Relaxed structures from a DFT study of Ti substituting for Si at the metastable form of the coincidence interface of C54 TiSi2(001) with N-terminated wurtzite AlN(000-1)

They can include metastable forms and reference structures, such as a clean host or a free molecule. Learned potentials proposed many of the starting structures, and made any amorphous part.

A slab (Al36N36Si54Ti27, net moment 5 μB), relaxed in r2SCAN with the first 30 atoms held:
153
Lattice="9.5153 0 0 4.7153 8.2648 0 0 0 36.88" pbc="T T F"
N 11.171 5.067 13.536
N 3.264 2.288 13.556
N 4.846 5.055 13.551
N 8.016 5.071 13.63
N 9.573 7.799 13.648
N 6.41 7.801 13.685
N 6.425 2.31 13.767
N 9.617 2.317 13.761
N 12.746 7.788 13.779
Al 3.284 0.491 14.213
Al 4.761 3.267 14.203
Al 11.278 3.281 14.186
Al 6.401 5.943 14.205
Al 12.765 5.861 14.19
Al 9.617 5.959 14.163
Al 6.406 0.45 14.312
Al 9.639 0.461 14.348
Al 8.016 3.275 14.295
Si 3.304 4.128 16.388
Si 3.281 1.24 16.669
Si 5.774 5.519 16.674
Si 10.285 5.495 16.679
Si 0.882 0.023 16.814
Si 5.889 0.046 16.786
Ti 5.778 2.685 16.751
Ti 10.445 2.698 16.806
Si 8.1 3.957 16.783
Ti 8.064 6.863 16.813
Ti 12.829 6.898 16.798
Si 8.169 1.311 16.921
N 3.279 0.467 6.53
N 8.025 3.222 6.501
N 12.767 5.977 6.547
N 6.453 0.467 6.555
N 9.625 0.471 6.556
N 4.849 3.222 6.576
N 11.194 3.221 6.565
N 6.425 5.976 6.56
N 9.597 5.973 6.578
Al 3.225 2.26 6.866
Al 6.496 2.332 6.88
Al 9.592 2.356 6.86
Al 7.979 5.007 6.864
Al 11.238 5.039 6.869
Al 4.818 5.106 6.871
Al 6.461 7.808 6.862
Al 9.531 7.844 6.882
Al 12.756 7.755 6.883
N 3.281 2.315 8.842
N 6.425 2.283 8.829
N 9.604 2.274 8.834
N 4.851 5.032 8.842
N 8.02 5.062 8.836
N 11.156 5.059 8.846
N 6.374 7.818 8.831
N 9.612 7.805 8.831
N 12.752 7.849 8.829
Al 3.273 0.463 9.231
Al 12.764 5.985 9.218
Al 6.458 0.47 9.345
Al 9.615 0.472 9.348
Al 4.858 3.212 9.316
Al 8.025 3.212 9.264
Al 11.183 3.213 9.252
Al 6.425 5.982 9.27
Al 9.59 5.978 9.312
N 3.276 0.451 11.196
N 4.869 3.21 11.234
N 11.181 3.212 11.206
N 6.431 5.987 11.211
N 9.585 5.987 11.224
N 12.77 5.998 11.188
N 6.461 0.472 11.289
N 9.614 0.469 11.295
N 8.021 3.211 11.253
Al 4.843 5.064 11.65
Al 11.184 5.06 11.629
Al 3.263 2.289 11.653
Al 8.007 5.061 11.694
Al 6.417 7.807 11.733
Al 9.57 7.812 11.714
Al 6.439 2.308 11.765
Al 9.615 2.31 11.755
Al 12.756 7.797 11.774
Si 4.468 3.389 18.816
Ti 11.665 4.774 18.781
Ti 4.539 0.639 18.872
Si 2.229 2.042 18.874
Si 6.927 2.028 18.919
Si 9.27 3.377 18.926
Ti 6.906 4.777 18.886
Si 4.563 6.16 18.872
Si 9.325 6.167 18.887
Si 6.841 7.517 18.903
Si 11.614 7.51 18.919
Ti 9.31 0.635 19.022
Ti 2.162 0.65 21.028
Ti 6.935 0.632 21.045
Si 4.577 2.055 21.004
Si 2.11 3.395 21.001
Si 6.877 3.384 21.038
Ti 4.529 4.761 21.02
Ti 9.279 4.785 21.042
Si 11.7 6.135 21.011
Si 6.933 6.166 21.037
Si 9.241 7.521 21.028
Si 9.319 2.054 21.073
Si 4.48 7.475 21.072
Si 5.694 1.324 23.144
Ti 3.352 2.72 23.147
Si 8.099 8.227 23.15
Si 0.959 1.328 23.158
Ti 8.104 2.727 23.175
Si 5.752 4.1 23.164
Si 10.52 4.096 23.163
Si 3.297 5.434 23.173
Si 8.055 5.451 23.174
Ti 5.704 6.826 23.171
Ti 10.464 6.823 23.154
Si 12.864 8.229 23.175
Si 3.326 1.302 25.253
Si 8.054 1.321 25.276
Ti 5.72 2.698 25.302
Ti 10.459 2.696 25.303
Si 3.364 4.097 25.34
Si 8.117 4.129 25.33
Si 5.687 5.421 25.304
Si 10.468 5.417 25.32
Ti 12.85 6.839 25.317
Ti 8.075 6.853 25.308
Si 10.47 8.237 25.259
Si 5.685 8.257 25.253
Ti 4.496 0.557 27.427
Ti 9.264 0.663 27.408
Si 2.217 1.934 27.434
Si 9.379 6.137 27.436
Si 11.617 7.646 27.371
Si 6.751 7.666 27.399
Si 6.866 1.946 27.519
Si 4.473 3.241 27.455
Si 9.213 3.379 27.462
Ti 6.92 4.877 27.504
Si 4.678 6.205 27.479
Ti 11.707 4.864 27.561
Si 10.816 2.923 29.329
Si 7.98 6.905 29.265
Si 12.919 6.879 29.394
Si 5.204 1.91 29.544
Ti 4.624 4.582 29.502
Si 7.117 3.249 29.561
Ti 9.159 4.731 29.587
Ti 10.424 7.317 29.57
Si 11.668 5.006 30.271

A slab (Al36N36Si53Ti28, net moment 4 μB), relaxed in r2SCAN with the first 30 atoms held:
153
Lattice="9.5153 0 0 4.7153 8.2648 0 0 0 36.88" pbc="T T F"
N 11.171 5.067 13.536
N 3.264 2.288 13.556
N 4.846 5.055 13.551
N 8.016 5.071 13.63
N 9.573 7.799 13.648
N 6.41 7.801 13.685
N 6.425 2.31 13.767
N 9.617 2.317 13.761
N 12.746 7.788 13.779
Al 3.284 0.491 14.213
Al 4.761 3.267 14.203
Al 11.278 3.281 14.186
Al 6.401 5.943 14.205
Al 12.765 5.861 14.19
Al 9.617 5.959 14.163
Al 6.406 0.45 14.312
Al 9.639 0.461 14.348
Al 8.016 3.275 14.295
Si 3.304 4.128 16.388
Si 3.281 1.24 16.669
Si 5.774 5.519 16.674
Si 10.285 5.495 16.679
Si 0.882 0.023 16.814
Si 5.889 0.046 16.786
Ti 5.778 2.685 16.751
Ti 10.445 2.698 16.806
Si 8.1 3.957 16.783
Ti 8.064 6.863 16.813
Ti 12.829 6.898 16.798
Si 8.169 1.311 16.921
N 3.279 0.467 6.529
N 8.025 3.222 6.5
N 12.767 5.977 6.546
N 6.453 0.467 6.555
N 9.625 0.472 6.556
N 4.849 3.221 6.576
N 11.195 3.221 6.566
N 6.425 5.976 6.56
N 9.597 5.974 6.577
Al 3.224 2.26 6.865
Al 6.496 2.332 6.88
Al 9.593 2.357 6.859
Al 7.981 5.005 6.865
Al 11.238 5.038 6.868
Al 4.815 5.104 6.871
Al 6.461 7.811 6.863
Al 9.531 7.845 6.881
Al 12.756 7.755 6.882
N 3.282 2.315 8.842
N 6.425 2.283 8.828
N 9.603 2.273 8.834
N 4.852 5.033 8.841
N 8.019 5.063 8.835
N 11.156 5.061 8.846
N 6.374 7.817 8.83
N 9.612 7.805 8.83
N 12.752 7.849 8.829
Al 3.274 0.463 9.231
Al 11.184 3.213 9.248
Al 12.764 5.986 9.218
Al 6.458 0.47 9.345
Al 9.615 0.472 9.348
Al 4.858 3.211 9.316
Al 8.025 3.212 9.264
Al 6.425 5.982 9.275
Al 9.59 5.979 9.311
N 3.276 0.451 11.196
N 4.869 3.21 11.234
N 11.181 3.212 11.205
N 6.431 5.987 11.213
N 9.584 5.987 11.224
N 12.771 5.998 11.188
N 6.461 0.472 11.289
N 9.614 0.469 11.295
N 8.021 3.212 11.253
Al 11.184 5.06 11.628
Al 3.262 2.29 11.652
Al 4.842 5.064 11.651
Al 8.007 5.061 11.695
Al 6.417 7.808 11.734
Al 9.57 7.812 11.714
Al 6.439 2.308 11.765
Al 9.616 2.31 11.754
Al 12.756 7.797 11.775
Si 4.471 3.389 18.815
Ti 11.666 4.775 18.779
Ti 4.541 0.64 18.87
Si 2.23 2.042 18.873
Si 6.93 2.031 18.922
Si 9.27 3.377 18.926
Ti 6.906 4.779 18.888
Si 4.562 6.164 18.871
Si 9.325 6.167 18.887
Si 6.842 7.52 18.903
Si 11.615 7.513 18.918
Ti 9.311 0.638 19.022
Ti 6.934 0.633 21.047
Ti 2.161 0.653 21.029
Si 4.575 2.057 21.003
Si 2.112 3.394 20.998
Si 6.874 3.387 21.041
Ti 4.532 4.762 21.015
Ti 9.28 4.786 21.041
Si 11.703 6.134 21.006
Si 6.933 6.171 21.04
Si 9.24 7.525 21.023
Si 9.321 2.054 21.078
Si 4.484 7.475 21.072
Si 5.697 1.331 23.14
Ti 3.353 2.722 23.149
Ti 10.463 6.819 23.143
Si 8.1 8.224 23.143
Si 0.958 1.327 23.166
Ti 8.102 2.732 23.176
Si 5.752 4.119 23.174
Si 10.526 4.095 23.163
Si 3.298 5.429 23.165
Si 8.052 5.454 23.169
Ti 5.702 6.828 23.181
Si 12.864 8.223 23.165
Si 3.34 1.3 25.246
Si 10.488 8.235 25.245
Si 8.08 1.314 25.277
Ti 5.712 2.707 25.286
Ti 10.462 2.705 25.312
Si 3.369 4.112 25.345
Si 8.106 4.139 25.338
Si 10.454 5.415 25.313
Ti 12.861 6.829 25.292
Ti 8.104 6.852 25.298
Si 5.705 8.258 25.27
Si 5.689 5.434 25.351
Si 11.652 7.593 27.349
Ti 4.512 0.588 27.407
Ti 9.326 0.695 27.445
Si 2.266 1.942 27.402
Si 6.888 1.968 27.38
Si 6.822 7.612 27.4
Si 4.479 3.296 27.519
Si 9.167 3.384 27.474
Si 9.372 6.18 27.458
Si 4.588 6.265 27.49
Ti 11.646 4.731 27.587
Ti 6.917 4.787 27.58
Si 10.55 2.597 29.291
Si 7.943 6.808 29.339
Si 5.499 2.136 29.463
Ti 4.774 4.817 29.505
Ti 10.433 7.528 29.533
Si 13.021 7.523 29.483
Ti 8.086 2.116 29.567
Ti 9.401 4.791 29.598
Si 11.917 5.451 30.158

A slab (Al36N36Si53Ti28, net moment 5 μB), relaxed in r2SCAN with the first 30 atoms held:
153
Lattice="9.5153 0 0 4.7153 8.2648 0 0 0 36.88" pbc="T T F"
N 11.171 5.067 13.536
N 3.264 2.288 13.556
N 4.846 5.055 13.551
N 8.016 5.071 13.63
N 9.573 7.799 13.648
N 6.41 7.801 13.685
N 6.425 2.31 13.767
N 9.617 2.317 13.761
N 12.746 7.788 13.779
Al 3.284 0.491 14.213
Al 4.761 3.267 14.203
Al 11.278 3.281 14.186
Al 6.401 5.943 14.205
Al 12.765 5.861 14.19
Al 9.617 5.959 14.163
Al 6.406 0.45 14.312
Al 9.639 0.461 14.348
Al 8.016 3.275 14.295
Si 3.304 4.128 16.388
Si 3.281 1.24 16.669
Si 5.774 5.519 16.674
Si 10.285 5.495 16.679
Si 0.882 0.023 16.814
Si 5.889 0.046 16.786
Ti 5.778 2.685 16.751
Ti 10.445 2.698 16.806
Si 8.1 3.957 16.783
Ti 8.064 6.863 16.813
Ti 12.829 6.898 16.798
Si 8.169 1.311 16.921
N 3.279 0.467 6.528
N 8.025 3.222 6.498
N 12.767 5.977 6.544
N 6.453 0.467 6.555
N 9.625 0.471 6.556
N 4.849 3.221 6.575
N 11.194 3.221 6.564
N 6.425 5.976 6.559
N 9.597 5.973 6.577
Al 3.226 2.259 6.865
Al 6.496 2.332 6.88
Al 9.591 2.356 6.859
Al 7.979 5.006 6.863
Al 11.238 5.04 6.868
Al 4.817 5.105 6.87
Al 6.461 7.809 6.862
Al 9.531 7.844 6.881
Al 12.757 7.754 6.882
N 3.281 2.315 8.841
N 6.425 2.283 8.828
N 9.604 2.274 8.833
N 4.851 5.032 8.841
N 8.019 5.062 8.835
N 11.157 5.059 8.845
N 6.374 7.818 8.83
N 9.612 7.805 8.83
N 12.752 7.849 8.829
Al 3.273 0.463 9.231
Al 12.764 5.985 9.218
Al 6.458 0.469 9.344
Al 9.615 0.472 9.348
Al 4.858 3.212 9.316
Al 8.025 3.212 9.264
Al 11.183 3.213 9.252
Al 6.425 5.982 9.271
Al 9.59 5.978 9.311
N 3.276 0.451 11.196
N 4.869 3.21 11.233
N 11.181 3.212 11.206
N 6.431 5.987 11.211
N 9.585 5.987 11.223
N 12.771 5.998 11.188
N 6.461 0.471 11.289
N 9.614 0.469 11.295
N 8.021 3.211 11.253
Al 11.184 5.06 11.63
Al 3.263 2.289 11.653
Al 4.843 5.064 11.65
Al 8.007 5.061 11.694
Al 6.417 7.807 11.733
Al 9.57 7.812 11.714
Al 6.439 2.308 11.765
Al 9.615 2.309 11.756
Al 12.756 7.797 11.775
Si 4.47 3.39 18.817
Ti 11.665 4.774 18.78
Ti 4.54 0.637 18.874
Si 2.228 2.04 18.873
Si 6.928 2.028 18.921
Si 9.269 3.379 18.926
Ti 6.906 4.779 18.886
Si 4.566 6.164 18.874
Si 9.327 6.17 18.888
Si 6.839 7.513 18.909
Si 11.614 7.511 18.92
Ti 9.31 0.635 19.02
Ti 2.168 0.65 21.03
Ti 6.938 0.633 21.049
Si 4.573 2.057 21.002
Si 2.112 3.396 21
Si 6.88 3.385 21.036
Ti 4.53 4.762 21.021
Ti 9.277 4.788 21.044
Si 11.703 6.136 21.009
Si 6.941 6.167 21.042
Si 9.236 7.521 21.037
Si 9.325 2.053 21.071
Si 4.48 7.478 21.08
Si 5.699 1.34 23.139
Si 10.519 4.101 23.148
Si 0.954 1.32 23.15
Ti 3.347 2.721 23.151
Ti 8.105 2.721 23.172
Si 5.757 4.094 23.164
Si 3.303 5.442 23.172
Si 8.052 5.422 23.204
Ti 5.713 6.819 23.179
Ti 10.464 6.819 23.157
Si 8.102 8.239 23.164
Si 12.865 8.24 23.187
Si 10.429 8.259 25.215
Si 3.294 1.334 25.285
Si 8.121 1.409 25.345
Ti 5.727 2.688 25.309
Ti 10.495 2.705 25.267
Si 3.382 4.114 25.338
Si 5.752 5.4 25.298
Ti 12.882 6.843 25.314
Ti 8.103 6.852 25.319
Si 5.716 8.26 25.255
Si 8.185 4.08 25.383
Si 10.466 5.396 25.351
Si 11.54 7.624 27.241
Ti 9.242 0.492 27.444
Ti 4.486 0.6 27.393
Si 4.477 3.265 27.432
Si 6.788 7.64 27.388
Si 2.068 1.955 27.488
Ti 6.949 4.913 27.526
Si 4.742 6.134 27.48
Si 9.4 6.059 27.493
Si 6.913 1.971 27.576
Ti 11.785 4.956 27.583
Ti 9.287 3.248 27.727
Si 8.093 7.043 29.258
Si 13 6.951 29.336
Ti 10.523 7.622 29.479
Si 5.113 2.018 29.562
Si 7.183 3.332 29.565
Si 11.37 3.285 29.557
Ti 4.482 4.518 29.551
Ti 9.244 4.883 29.797
Si 11.669 5.447 30.455

A slab (Al36N36Si53Ti28, net moment 3.7 μB), relaxed in r2SCAN with the first 30 atoms held:
153
Lattice="9.5153 0 0 4.7153 8.2648 0 0 0 36.88" pbc="T T F"
N 11.171 5.067 13.536
N 3.264 2.288 13.556
N 4.846 5.055 13.551
N 8.016 5.071 13.63
N 9.573 7.799 13.648
N 6.41 7.801 13.685
N 6.425 2.31 13.767
N 9.617 2.317 13.761
N 12.746 7.788 13.779
Al 3.284 0.491 14.213
Al 4.761 3.267 14.203
Al 11.278 3.281 14.186
Al 6.401 5.943 14.205
Al 12.765 5.861 14.19
Al 9.617 5.959 14.163
Al 6.406 0.45 14.312
Al 9.639 0.461 14.348
Al 8.016 3.275 14.295
Si 3.304 4.128 16.388
Si 3.281 1.24 16.669
Si 5.774 5.519 16.674
Si 10.285 5.495 16.679
Si 0.882 0.023 16.814
Si 5.889 0.046 16.786
Ti 5.778 2.685 16.751
Ti 10.445 2.698 16.806
Si 8.1 3.957 16.783
Ti 8.064 6.863 16.813
Ti 12.829 6.898 16.798
Si 8.169 1.311 16.921
N 3.279 0.467 6.53
N 8.025 3.221 6.501
N 12.767 5.977 6.547
N 6.453 0.467 6.555
N 9.625 0.471 6.556
N 4.848 3.221 6.576
N 11.194 3.221 6.564
N 6.425 5.976 6.559
N 9.597 5.973 6.577
Al 3.225 2.26 6.866
Al 6.495 2.332 6.881
Al 9.592 2.356 6.86
Al 7.978 5.007 6.864
Al 11.238 5.039 6.869
Al 4.818 5.105 6.87
Al 6.461 7.807 6.862
Al 9.531 7.844 6.882
Al 12.757 7.755 6.883
N 3.281 2.315 8.842
N 6.425 2.283 8.829
N 9.604 2.274 8.834
N 4.851 5.032 8.842
N 8.02 5.062 8.835
N 11.156 5.059 8.845
N 6.374 7.818 8.831
N 9.612 7.804 8.831
N 12.752 7.849 8.829
Al 3.273 0.463 9.231
Al 12.765 5.985 9.218
Al 6.458 0.469 9.345
Al 9.616 0.472 9.348
Al 4.858 3.212 9.316
Al 8.025 3.212 9.265
Al 11.184 3.213 9.251
Al 6.425 5.982 9.271
Al 9.59 5.978 9.312
N 3.276 0.451 11.196
N 4.869 3.21 11.234
N 11.181 3.212 11.206
N 6.431 5.987 11.211
N 9.585 5.987 11.224
N 12.77 5.998 11.188
N 6.461 0.472 11.289
N 9.614 0.469 11.295
N 8.02 3.211 11.253
Al 11.184 5.06 11.629
Al 3.262 2.289 11.653
Al 4.843 5.064 11.65
Al 8.006 5.061 11.694
Al 6.417 7.807 11.733
Al 9.57 7.812 11.715
Al 6.439 2.308 11.765
Al 9.615 2.31 11.755
Al 12.756 7.797 11.775
Si 4.469 3.387 18.812
Ti 11.667 4.775 18.774
Ti 4.539 0.637 18.866
Si 2.228 2.039 18.872
Si 6.928 2.029 18.922
Si 9.27 3.377 18.927
Ti 6.906 4.779 18.889
Si 4.565 6.167 18.873
Si 9.33 6.17 18.888
Si 6.841 7.518 18.91
Si 11.613 7.511 18.918
Ti 9.311 0.637 19.028
Ti 6.943 0.629 21.048
Ti 2.165 0.654 21.036
Si 4.583 2.058 20.988
Si 2.111 3.398 20.988
Si 6.881 3.383 21.04
Ti 4.532 4.763 21.009
Ti 9.274 4.789 21.043
Si 11.702 6.136 20.999
Si 9.228 7.527 21.029
Si 9.322 2.059 21.083
Si 6.933 6.17 21.053
Si 4.489 7.472 21.091
Si 5.678 1.317 23.121
Ti 3.341 2.708 23.124
Si 5.744 4.109 23.147
Si 10.526 4.098 23.147
Ti 10.465 6.822 23.139
Si 0.947 1.312 23.175
Ti 8.102 2.722 23.192
Si 3.308 5.436 23.161
Si 8.053 5.448 23.19
Ti 5.714 6.827 23.215
Si 8.109 8.246 23.164
Si 12.871 8.235 23.192
Ti 5.762 2.696 25.233
Si 10.476 8.243 25.225
Si 0.99 0.001 25.309
Si 3.376 1.424 25.346
Ti 10.505 2.699 25.29
Si 3.363 4.125 25.284
Si 10.51 5.446 25.291
Ti 12.883 6.842 25.314
Ti 8.091 6.867 25.317
Si 8.074 1.336 25.359
Si 8.157 4.099 25.363
Si 5.722 5.362 25.366
Si 11.602 7.661 27.304
Ti 4.485 0.484 27.44
Si 9.431 3.425 27.405
Si 9.396 6.146 27.436
Si 6.76 7.552 27.448
Ti 9.249 0.646 27.524
Si 2.117 1.852 27.506
Si 6.723 1.987 27.461
Ti 4.389 3.293 27.5
Si 4.701 6.062 27.498
Ti 7.032 4.794 27.58
Ti 11.682 4.952 27.575
Si 8.128 2.594 29.207
Si 7.995 6.717 29.333
Si 12.974 6.994 29.341
Si 2.526 3.122 29.515
Ti 10.434 7.436 29.522
Si 4.912 1.923 29.635
Ti 9.444 4.683 29.579
Ti 4.687 4.575 29.698
Si 11.764 5.323 30.421

A slab (Al36N36Si53Ti28, net moment 5 μB), relaxed in r2SCAN with the first 30 atoms held:
153
Lattice="9.5153 0 0 4.7153 8.2648 0 0 0 36.88" pbc="T T F"
N 11.171 5.067 13.536
N 3.264 2.288 13.556
N 4.846 5.055 13.551
N 8.016 5.071 13.63
N 9.573 7.799 13.648
N 6.41 7.801 13.685
N 6.425 2.31 13.767
N 9.617 2.317 13.761
N 12.746 7.788 13.779
Al 3.284 0.491 14.213
Al 4.761 3.267 14.203
Al 11.278 3.281 14.186
Al 6.401 5.943 14.205
Al 12.765 5.861 14.19
Al 9.617 5.959 14.163
Al 6.406 0.45 14.312
Al 9.639 0.461 14.348
Al 8.016 3.275 14.295
Si 3.304 4.128 16.388
Si 3.281 1.24 16.669
Si 5.774 5.519 16.674
Si 10.285 5.495 16.679
Si 0.882 0.023 16.814
Si 5.889 0.046 16.786
Ti 5.778 2.685 16.751
Ti 10.445 2.698 16.806
Si 8.1 3.957 16.783
Ti 8.064 6.863 16.813
Ti 12.829 6.898 16.798
Si 8.169 1.311 16.921
N 3.279 0.468 6.529
N 8.025 3.222 6.5
N 12.767 5.977 6.545
N 6.453 0.467 6.554
N 9.625 0.472 6.556
N 4.849 3.221 6.575
N 11.195 3.221 6.564
N 6.425 5.977 6.559
N 9.597 5.974 6.577
Al 3.225 2.26 6.865
Al 6.496 2.332 6.88
Al 9.592 2.357 6.859
Al 7.981 5.006 6.864
Al 11.238 5.039 6.868
Al 4.815 5.104 6.871
Al 6.461 7.811 6.863
Al 9.531 7.845 6.881
Al 12.757 7.755 6.882
N 3.282 2.316 8.841
N 6.425 2.283 8.828
N 9.604 2.274 8.834
N 4.852 5.033 8.841
N 8.019 5.064 8.835
N 11.156 5.06 8.845
N 6.374 7.817 8.83
N 9.612 7.805 8.83
N 12.752 7.85 8.828
Al 3.274 0.463 9.23
Al 12.764 5.986 9.217
Al 6.458 0.47 9.344
Al 9.615 0.472 9.348
Al 4.858 3.212 9.316
Al 8.025 3.212 9.263
Al 11.184 3.213 9.25
Al 6.425 5.982 9.275
Al 9.59 5.979 9.312
N 3.276 0.451 11.195
N 4.869 3.21 11.234
N 11.181 3.212 11.205
N 6.431 5.987 11.212
N 9.584 5.987 11.224
N 12.771 5.998 11.187
N 6.461 0.472 11.289
N 9.614 0.469 11.295
N 8.021 3.212 11.252
Al 11.184 5.06 11.629
Al 3.262 2.289 11.653
Al 4.842 5.064 11.651
Al 8.007 5.061 11.695
Al 6.417 7.808 11.734
Al 9.57 7.812 11.714
Al 6.439 2.308 11.765
Al 9.616 2.31 11.754
Al 12.756 7.797 11.775
Si 4.47 3.387 18.814
Ti 11.667 4.775 18.778
Ti 4.539 0.639 18.868
Si 2.232 2.041 18.874
Si 6.928 2.029 18.922
Si 9.271 3.376 18.927
Ti 6.905 4.78 18.89
Si 4.563 6.168 18.873
Si 9.328 6.174 18.89
Si 6.84 7.521 18.908
Si 11.61 7.512 18.919
Ti 9.311 0.638 19.023
Ti 6.939 0.631 21.049
Ti 2.167 0.651 21.036
Si 4.574 2.06 20.996
Si 2.112 3.395 20.995
Si 6.884 3.384 21.039
Ti 4.534 4.763 21.008
Ti 9.277 4.79 21.041
Si 11.706 6.134 21.008
Si 9.227 7.529 21.034
Si 9.326 2.055 21.08
Si 6.933 6.175 21.052
Si 4.487 7.476 21.082
Si 5.687 1.33 23.121
Si 10.53 4.107 23.141
Ti 10.463 6.827 23.145
Si 0.954 1.305 23.162
Ti 3.349 2.72 23.154
Ti 8.105 2.724 23.184
Si 5.755 4.116 23.153
Si 3.301 5.425 23.165
Si 8.059 5.455 23.186
Ti 5.707 6.834 23.205
Si 12.863 8.223 23.184
Si 8.102 8.258 23.184
Ti 10.471 2.708 25.249
Si 10.424 8.249 25.215
Si 0.999 0.012 25.33
Si 8.071 1.332 25.321
Si 3.271 1.37 25.34
Ti 5.736 2.715 25.252
Si 5.72 5.396 25.319
Si 10.489 5.438 25.314
Ti 8.083 6.848 25.323
Ti 12.879 6.817 25.3
Si 3.325 4.048 25.39
Si 8.146 4.11 25.355
Si 11.584 7.639 27.279
Ti 4.493 0.544 27.407
Si 6.786 1.936 27.398
Si 4.572 3.34 27.435
Si 9.441 3.427 27.369
Si 9.388 6.144 27.441
Si 4.759 6.19 27.429
Ti 9.187 0.639 27.509
Si 6.782 7.697 27.509
Ti 6.972 4.756 27.569
Ti 2.171 2.087 27.712
Ti 11.74 4.97 27.659
Si 8.073 2.627 29.177
Si 7.984 6.628 29.329
Si 13.022 7.048 29.287
Si 4.385 2.051 29.485
Ti 4.627 4.696 29.519
Ti 10.422 7.447 29.497
Ti 9.516 4.637 29.578
Si 2.342 3.351 29.902
Si 11.791 5.543 30.532

A slab (Al36N36Si53Ti28, net moment 4.3 μB), relaxed in r2SCAN with the first 30 atoms held:
153
Lattice="9.5153 0 0 4.7153 8.2648 0 0 0 36.88" pbc="T T F"
N 11.171 5.067 13.536
N 3.264 2.288 13.556
N 4.846 5.055 13.551
N 8.016 5.071 13.63
N 9.573 7.799 13.648
N 6.41 7.801 13.685
N 6.425 2.31 13.767
N 9.617 2.317 13.761
N 12.746 7.788 13.779
Al 3.284 0.491 14.213
Al 4.761 3.267 14.203
Al 11.278 3.281 14.186
Al 6.401 5.943 14.205
Al 12.765 5.861 14.19
Al 9.617 5.959 14.163
Al 6.406 0.45 14.312
Al 9.639 0.461 14.348
Al 8.016 3.275 14.295
Si 3.304 4.128 16.388
Si 3.281 1.24 16.669
Si 5.774 5.519 16.674
Si 10.285 5.495 16.679
Si 0.882 0.023 16.814
Si 5.889 0.046 16.786
Ti 5.778 2.685 16.751
Ti 10.445 2.698 16.806
Si 8.1 3.957 16.783
Ti 8.064 6.863 16.813
Ti 12.829 6.898 16.798
Si 8.169 1.311 16.921
N 3.279 0.467 6.529
N 8.025 3.222 6.5
N 12.767 5.977 6.546
N 6.453 0.467 6.555
N 9.625 0.471 6.556
N 4.849 3.222 6.576
N 11.194 3.221 6.564
N 6.425 5.976 6.559
N 9.597 5.973 6.577
Al 3.226 2.259 6.866
Al 6.496 2.332 6.88
Al 9.591 2.356 6.86
Al 7.978 5.007 6.863
Al 11.238 5.04 6.869
Al 4.819 5.106 6.87
Al 6.461 7.807 6.861
Al 9.531 7.844 6.882
Al 12.757 7.755 6.882
N 3.281 2.316 8.841
N 6.425 2.283 8.828
N 9.605 2.274 8.834
N 4.85 5.032 8.842
N 8.02 5.062 8.835
N 11.156 5.059 8.845
N 6.374 7.818 8.831
N 9.612 7.805 8.83
N 12.752 7.849 8.829
Al 3.273 0.463 9.231
Al 12.765 5.985 9.218
Al 6.458 0.47 9.345
Al 9.616 0.472 9.348
Al 4.858 3.212 9.316
Al 8.025 3.212 9.264
Al 11.183 3.213 9.254
Al 6.425 5.982 9.269
Al 9.59 5.978 9.311
N 3.276 0.451 11.196
N 4.869 3.21 11.234
N 11.181 3.212 11.207
N 6.431 5.987 11.21
N 9.585 5.987 11.224
N 12.77 5.998 11.188
N 6.461 0.472 11.289
N 9.614 0.469 11.295
N 8.021 3.211 11.253
Al 4.843 5.064 11.65
Al 11.184 5.061 11.63
Al 3.263 2.289 11.653
Al 8.006 5.061 11.694
Al 6.417 7.807 11.733
Al 9.57 7.811 11.714
Al 6.439 2.308 11.765
Al 9.615 2.309 11.756
Al 12.756 7.797 11.775
Si 4.467 3.384 18.816
Ti 11.666 4.774 18.783
Ti 4.539 0.639 18.873
Si 2.231 2.043 18.879
Si 6.926 2.026 18.92
Si 9.27 3.375 18.924
Ti 6.905 4.778 18.884
Si 4.562 6.164 18.869
Si 9.326 6.169 18.887
Si 6.844 7.524 18.904
Si 11.613 7.514 18.921
Ti 9.311 0.637 19.021
Ti 2.164 0.65 21.038
Si 4.58 2.057 21.009
Si 2.109 3.397 21.009
Si 6.879 3.386 21.028
Ti 4.527 4.764 21.009
Ti 9.283 4.783 21.036
Si 11.693 6.137 21.012
Si 6.931 6.167 21.029
Si 9.239 7.518 21.035
Ti 6.936 0.635 21.053
Si 9.332 2.056 21.075
Si 4.482 7.474 21.065
Si 5.735 4.095 23.143
Si 8.062 5.456 23.145
Si 0.947 1.312 23.177
Si 5.685 1.307 23.16
Ti 3.339 2.707 23.161
Ti 8.097 2.705 23.158
Si 10.515 4.114 23.176
Si 3.3 5.454 23.161
Ti 5.716 6.848 23.165
Ti 10.464 6.833 23.172
Si 8.126 8.244 23.16
Si 12.875 8.212 23.171
Si 8.113 4.106 25.245
Si 5.66 5.43 25.246
Si 3.359 1.312 25.322
Si 8.113 1.277 25.267
Ti 5.744 2.713 25.288
Ti 10.499 2.701 25.308
Si 3.32 4.133 25.3
Ti 8.058 6.827 25.283
Ti 12.838 6.849 25.331
Si 5.749 8.232 25.331
Si 10.472 8.237 25.327
Si 10.435 5.493 25.384
Si 9.176 3.344 27.343
Si 7.035 1.929 27.407
Si 4.503 3.524 27.373
Ti 6.87 4.751 27.375
Si 6.818 7.431 27.428
Ti 9.329 0.653 27.487
Si 2.235 2.021 27.452
Si 4.547 6.055 27.474
Si 9.122 6.193 27.505
Si 11.579 7.64 27.509
Ti 4.555 0.701 27.564
Ti 11.574 4.725 27.561
Si 5.972 2.877 29.311
Si 12.688 6.495 29.378
Ti 2.38 0.497 29.495
Si 10.387 2.561 29.47
Ti 8.767 4.555 29.464
Ti 3.412 3.057 29.591
Ti 10.232 6.977 29.607
Si 4.765 1.032 30.274
Si 11.231 4.759 30.353
